Relaxed structures: Fm-3m Ca(111) on Cmcm InVO4(112)

9 cells of Ca(111) on 2 of InVO4(112), with [1-32] along [1-10]; the film is strained by +3.0% and −4.4% in the plane and +0.2% along its normal. The learned potential PET-MAD placed the film on the substrate, for up to three pairs of terminations. DFT then relaxed up to 6 Å on each side of the interface, with the rest of the substrate held and the rest of the film rigid, and the same atoms of each slab alone.

The interface (Ca36In28O112V28), relaxed in r2SCAN+rVV10:
204
Lattice="10.2185 0 0 1.3642 11.5856 0 0 0 44.8" pbc="T T F"
O 4.571 8.923 7.143
O 9.68 8.923 7.143
O 1.638 9.928 8.415
O 6.747 9.928 8.415
O 4.83 1.465 8.575
O 9.939 1.465 8.575
O 3.899 4.148 8.589
O 9.008 4.148 8.589
V 5.137 9.347 8.565
V 10.246 9.347 8.565
In 1.159 0.05 9.142
In 6.268 0.05 9.142
O 4.297 10.669 9.281
O 9.406 10.669 9.281
V 3.942 2.601 9.444
V 9.051 2.601 9.444
In 4.625 5.823 9.376
In 9.735 5.823 9.376
O 4.993 7.808 9.675
O 10.102 7.808 9.675
O 2.339 1.956 9.836
O 7.448 1.956 9.836
O 1.428 5.235 9.979
O 6.537 5.235 9.979
O 4.736 2.911 10.879
O 9.845 2.911 10.879
O 0.672 0.145 11.244
O 5.781 0.145 11.244
O 3.702 6.046 11.288
O 8.812 6.046 11.288
O 2.831 9.068 11.405
O 7.94 9.068 11.405
V 2.038 5.544 11.51
V 7.147 5.544 11.51
In 1.375 2.101 11.793
In 6.484 2.101 11.793
In 4.59 7.961 11.808
In 9.699 7.961 11.808
O 1.214 6.771 12.249
O 6.323 6.771 12.249
V 2.056 10.277 12.237
V 7.165 10.277 12.237
O 1.947 4.086 12.478
O 7.056 4.086 12.478
O 5.524 9.714 12.603
O 10.634 9.714 12.603
O 3.107 1.325 12.764
O 8.216 1.325 12.764
O 2.854 10.625 13.645
O 7.963 10.625 13.645
O 0.425 2.208 13.802
O 5.534 2.208 13.802
O 3.965 7.831 13.92
O 9.074 7.831 13.92
O 4.726 5.157 14.111
O 9.836 5.157 14.111
V 3.894 1.659 14.184
V 9.004 1.659 14.184
In 1.364 4.019 14.558
In 6.474 4.019 14.558
In 4.601 9.811 14.558
In 9.71 9.811 14.558
V 3.943 6.378 14.932
V 9.053 6.378 14.932
O 3.111 2.88 15.005
O 8.221 2.88 15.005
O 3.873 0.206 15.196
O 8.982 0.206 15.196
O 2.304 5.829 15.314
O 7.413 5.829 15.314
O 1.239 8.997 15.471
O 6.348 8.997 15.471
O 4.726 6.724 16.362
O 9.836 6.724 16.362
O 3.662 9.892 16.518
O 8.771 9.892 16.518
O 0.728 3.93 16.636
O 5.837 3.93 16.636
O 1.49 1.256 16.828
O 6.599 1.256 16.828
V 2.022 9.344 16.901
V 7.131 9.344 16.901
In 3.237 0.117 17.274
In 8.346 0.117 17.274
In 1.364 5.91 17.274
In 6.473 5.91 17.274
V 0.707 2.477 17.648
V 5.816 2.477 17.648
O 6.348 10.565 17.721
O 11.457 10.565 17.721
O 2.001 7.89 17.913
O 7.11 7.89 17.913
O 4.176 1.928 18.031
O 9.285 1.928 18.031
O 3.111 5.096 18.187
O 8.221 5.096 18.187
O 1.49 2.823 19.078
O 6.599 2.823 19.078
O 5.534 5.991 19.235
O 10.643 5.991 19.235
O 2.6 0.029 19.353
O 7.71 0.029 19.353
O 4.726 8.941 19.544
O 9.836 8.941 19.544
V 3.894 5.443 19.617
V 9.004 5.443 19.617
In 3.237 2.009 19.991
In 8.346 2.009 19.991
In 1.364 7.802 19.991
In 6.473 7.802 19.991
O 3.111 6.664 20.438
O 8.221 6.664 20.438
V 3.943 10.162 20.365
V 9.053 10.162 20.365
O 3.873 3.989 20.629
O 8.982 3.989 20.629
O 2.304 9.613 20.747
O 7.413 9.613 20.747
O 4.984 1.195 20.904
O 10.093 1.195 20.904
O 4.753 10.455 21.792
O 9.797 10.526 21.83
O 2.268 2.113 21.894
O 7.415 2.115 22.028
O 5.83 7.745 22.054
O 6.465 5.014 22.153
O 11.043 7.759 22.157
V 0.636 1.607 22.314
V 5.741 1.579 22.309
O 1.35 5.051 22.336
In 3.108 3.905 22.684
In 8.299 4.081 22.651
In 1.376 9.756 22.705
In 6.611 9.667 22.775
V 5.644 6.236 22.944
O 9.884 2.723 23.169
V 10.865 6.311 23.165
O 5.842 0.139 23.295
O 0.645 0.167 23.286
O 4.781 2.639 23.267
O 3.99 5.713 23.34
O 9.176 5.867 23.418
In 8.225 1.086 24.209
O 8.077 8.757 24.208
O 2.809 9.292 24.273
O 6.258 6.502 24.462
O 2.219 3.237 24.555
O 5.569 9.805 24.601
O 10.437 10.149 24.571
O 7.516 3.837 24.664
O 1.329 6.516 24.704
In 4.095 0.941 24.839
V 4.162 9.24 25.314
In 8.138 6.188 25.392
V 9.094 9.435 25.391
In 3.56 5.781 25.498
Ca 1.967 11.224 25.512
O 5.837 1.883 26.007
V 6.699 3.371 26.113
O 4.375 7.731 26.122
V 1.85 2.962 26.189
O 9.706 8.252 26.51
O 8.377 10.511 26.578
O 0.945 1.49 26.716
O 3.73 10.231 26.733
O 5.772 4.611 26.928
Ca 10.942 6.388 26.931
O 0.878 4.149 27.021
O 3.251 2.633 27.171
O 7.831 2.993 27.43
Ca 6.737 0.848 27.761
Ca 2.753 0.572 27.969
Ca 9.888 2.661 28.242
Ca 4.254 8.429 28.234
Ca 3.935 4.362 28.27
Ca 8.672 9.061 28.342
Ca 7.345 5.133 28.48
Ca 6.007 10.391 31.244
Ca 1.824 5.326 31.278
Ca 8.21 0.078 31.374
Ca 5.118 2.632 31.426
Ca 2.295 9.175 31.366
Ca 5.412 6.524 31.48
Ca 1.554 1.435 31.562
Ca 8.983 7.668 31.614
Ca 8.611 3.882 31.716
Ca 3.64 0.736 34.677
Ca 7.198 2.023 34.677
Ca 0.537 3.31 34.677
Ca 4.095 4.597 34.677
Ca 7.652 5.885 34.677
Ca 0.992 7.172 34.677
Ca 4.549 8.459 34.677
Ca 8.107 9.746 34.677
Ca 1.446 11.034 34.677
Ca 5.747 0.078 37.802
Ca 9.305 1.365 37.802
Ca 2.644 2.652 37.802
Ca 6.202 3.939 37.802
Ca 9.759 5.227 37.802
Ca 3.099 6.514 37.802
Ca 6.656 7.801 37.802
Ca 10.214 9.089 37.802
Ca 3.553 10.376 37.802

The strained slab of Fm-3m Ca(111) alone (Ca36), relaxed in r2SCAN+rVV10:
36
Lattice="10.2185 0 0 1.3642 11.5856 0 0 0 23.04" pbc="T T F"
Ca 6.089 0.795 6.801
Ca 9.645 2.083 6.802
Ca 2.984 3.371 6.802
Ca 6.543 4.657 6.801
Ca 10.101 5.945 6.801
Ca 3.44 7.233 6.801
Ca 6.998 8.518 6.8
Ca 10.555 9.807 6.803
Ca 3.895 11.095 6.801
Ca 8.198 0.141 9.927
Ca 1.537 1.428 9.927
Ca 5.095 2.715 9.925
Ca 8.653 4.002 9.926
Ca 1.992 5.29 9.926
Ca 5.55 6.577 9.926
Ca 9.107 7.864 9.927
Ca 2.447 9.152 9.927
Ca 6.004 10.439 9.925
Ca 3.668 0.795 13.115
Ca 7.226 2.082 13.115
Ca 0.565 3.37 13.115
Ca 4.122 4.657 13.115
Ca 7.68 5.944 13.115
Ca 1.02 7.232 13.115
Ca 4.577 8.519 13.115
Ca 8.135 9.806 13.115
Ca 1.474 11.094 13.115
Ca 5.775 0.137 16.24
Ca 9.332 1.425 16.24
Ca 2.672 2.712 16.24
Ca 6.229 3.999 16.24
Ca 9.787 5.286 16.24
Ca 3.126 6.574 16.24
Ca 6.684 7.861 16.24
Ca 10.242 9.148 16.24
Ca 3.581 10.436 16.24
